Relaxed surfaces of WIrOs2 (P2/m)

Miller indices refer to the conventional cell with roughly a = 4.8 Å, b = 2.8 Å, c = 8.8 Å, beta = 90.1°. A slab's termination, or an adsorbate's site, needn't be the most stable one. Unless it was free, the lattice is the bulk crystal's, which may come from another functional.

A (001) slab (2 Ir, 4 Os and 2 W atoms), relaxed in RPBE:
8
Lattice="2.7777 0 0 0 4.8386 0 0 0 21.4372" pbc="T T F"
Os 1.389 1.557 7.443
Os 0 4.07 7.455
W 0 0.799 9.522
Ir 1.389 3.253 9.599
Ir 1.389 1.586 11.838
W 0 4.04 11.916
Os 0 0.769 13.982
Os 1.389 3.281 13.994

A (001) slab with N added as an adsorbate (8 Ir, 1 N, 16 Os and 8 W atoms), relaxed in RPBE with the first 16 atoms held:
33
Lattice="5.5554 4.8386 0 -5.5554 4.8386 0 0 0 21.4372" pbc="T T F"
Os -1.389 1.557 6.193
Os 1.389 1.557 6.193
Os -2.778 4.07 6.205
Os 0 4.07 6.205
Os 2.778 4.07 6.205
Os -1.389 6.396 6.193
Os 1.389 6.396 6.193
Os 0 8.909 6.205
W 0 0.799 8.272
Ir -1.389 3.253 8.349
Ir 1.389 3.253 8.349
W -2.778 5.637 8.272
W 0 5.637 8.272
W 2.778 5.637 8.272
Ir -1.389 8.091 8.349
Ir 1.389 8.091 8.349
Ir -1.386 1.594 10.603
Ir 1.386 1.591 10.585
W 2.778 4.019 10.647
Ir -1.386 6.429 10.585
Ir 1.386 6.432 10.603
W -2.778 4.029 10.657
W -0.001 4.054 10.652
W 0.001 8.892 10.652
Os -0.089 0.803 12.726
Os 1.362 3.265 12.739
Os 2.778 5.522 12.731
Os 0.089 5.641 12.726
Os -1.362 8.103 12.739
Os -1.346 3.2 12.791
Os -2.778 5.698 12.76
Os 1.347 8.039 12.791
N -2.777 4.088 13.835

A (001) slab with N added as an adsorbate (8 Ir, 1 N, 16 Os and 8 W atoms), relaxed in RPBE with the first 16 atoms held:
33
Lattice="5.5554 4.8386 0 -5.5554 4.8386 0 0 0 21.4372" pbc="T T F"
Os -1.389 1.557 6.193
Os 1.389 1.557 6.193
Os -2.778 4.07 6.205
Os 0 4.07 6.205
Os 2.778 4.07 6.205
Os -1.389 6.396 6.193
Os 1.389 6.396 6.193
Os 0 8.909 6.205
W 0 0.799 8.272
Ir -1.389 3.253 8.349
Ir 1.389 3.253 8.349
W -2.778 5.637 8.272
W 0 5.637 8.272
W 2.778 5.637 8.272
Ir -1.389 8.091 8.349
Ir 1.389 8.091 8.349
Ir 1.389 1.58 10.518
Ir -1.387 1.576 10.608
Ir -1.391 6.414 10.608
Ir 1.389 6.406 10.575
W -2.781 4.031 10.672
W -0.001 4.013 10.668
W 2.779 4.013 10.668
W 0.003 8.87 10.672
Os -1.438 3.299 12.742
Os -0.007 5.587 12.727
Os 2.784 5.587 12.726
Os 1.389 8.001 12.728
Os -1.34 8.138 12.742
Os -0.117 0.77 12.796
Os 1.389 3.348 12.849
Os -2.661 5.608 12.796
N 1.389 1.546 13.755

A (001) slab with O added as an adsorbate (8 Ir, 1 O, 16 Os and 8 W atoms), relaxed in RPBE with the first 16 atoms held:
33
Lattice="5.5554 4.8386 0 -5.5554 4.8386 0 0 0 21.4372" pbc="T T F"
Os -1.389 1.557 6.193
Os 1.389 1.557 6.193
Os -2.778 4.07 6.205
Os 0 4.07 6.205
Os 2.778 4.07 6.205
Os -1.389 6.396 6.193
Os 1.389 6.396 6.193
Os 0 8.909 6.205
W 0 0.799 8.272
Ir -1.389 3.253 8.349
Ir 1.389 3.253 8.349
W -2.778 5.637 8.272
W 0 5.637 8.272
W 2.778 5.637 8.272
Ir -1.389 8.091 8.349
Ir 1.389 8.091 8.349
Ir 1.389 1.583 10.527
Ir -1.383 1.574 10.608
Ir -1.395 6.412 10.608
Ir 1.389 6.406 10.577
W -2.778 4.034 10.673
W 0.004 4.014 10.67
W 2.773 4.014 10.67
W 0 8.873 10.673
Os -1.427 3.301 12.737
Os -0.031 5.591 12.731
Os 2.808 5.591 12.731
Os 1.389 8.025 12.729
Os -1.35 8.139 12.737
Os -0.124 0.766 12.787
Os 1.389 3.367 12.843
Os -2.654 5.605 12.787
O 1.389 1.557 13.894

A (001) slab with O added as an adsorbate (8 Ir, 1 O, 16 Os and 8 W atoms), relaxed in RPBE with the first 16 atoms held:
33
Lattice="5.5554 4.8386 0 -5.5554 4.8386 0 0 0 21.4372" pbc="T T F"
Os -1.389 1.557 6.193
Os 1.389 1.557 6.193
Os -2.778 4.07 6.205
Os 0 4.07 6.205
Os 2.778 4.07 6.205
Os -1.389 6.396 6.193
Os 1.389 6.396 6.193
Os 0 8.909 6.205
W 0 0.799 8.272
Ir -1.389 3.253 8.349
Ir 1.389 3.253 8.349
W -2.778 5.637 8.272
W 0 5.637 8.272
W 2.778 5.637 8.272
Ir -1.389 8.091 8.349
Ir 1.389 8.091 8.349
Ir -1.388 1.598 10.604
Ir 1.392 1.591 10.59
W 2.778 4.024 10.644
Ir -1.392 6.43 10.59
Ir 1.389 6.436 10.604
W -2.777 4.03 10.665
W -0.008 4.054 10.655
W 0.009 8.893 10.655
Os -0.069 0.812 12.723
Os 1.353 3.26 12.732
Os 2.778 5.528 12.728
Os 0.069 5.65 12.723
Os -1.352 8.098 12.732
Os -1.336 3.202 12.796
Os -2.777 5.699 12.752
Os 1.338 8.04 12.796
O -2.777 4.082 13.965
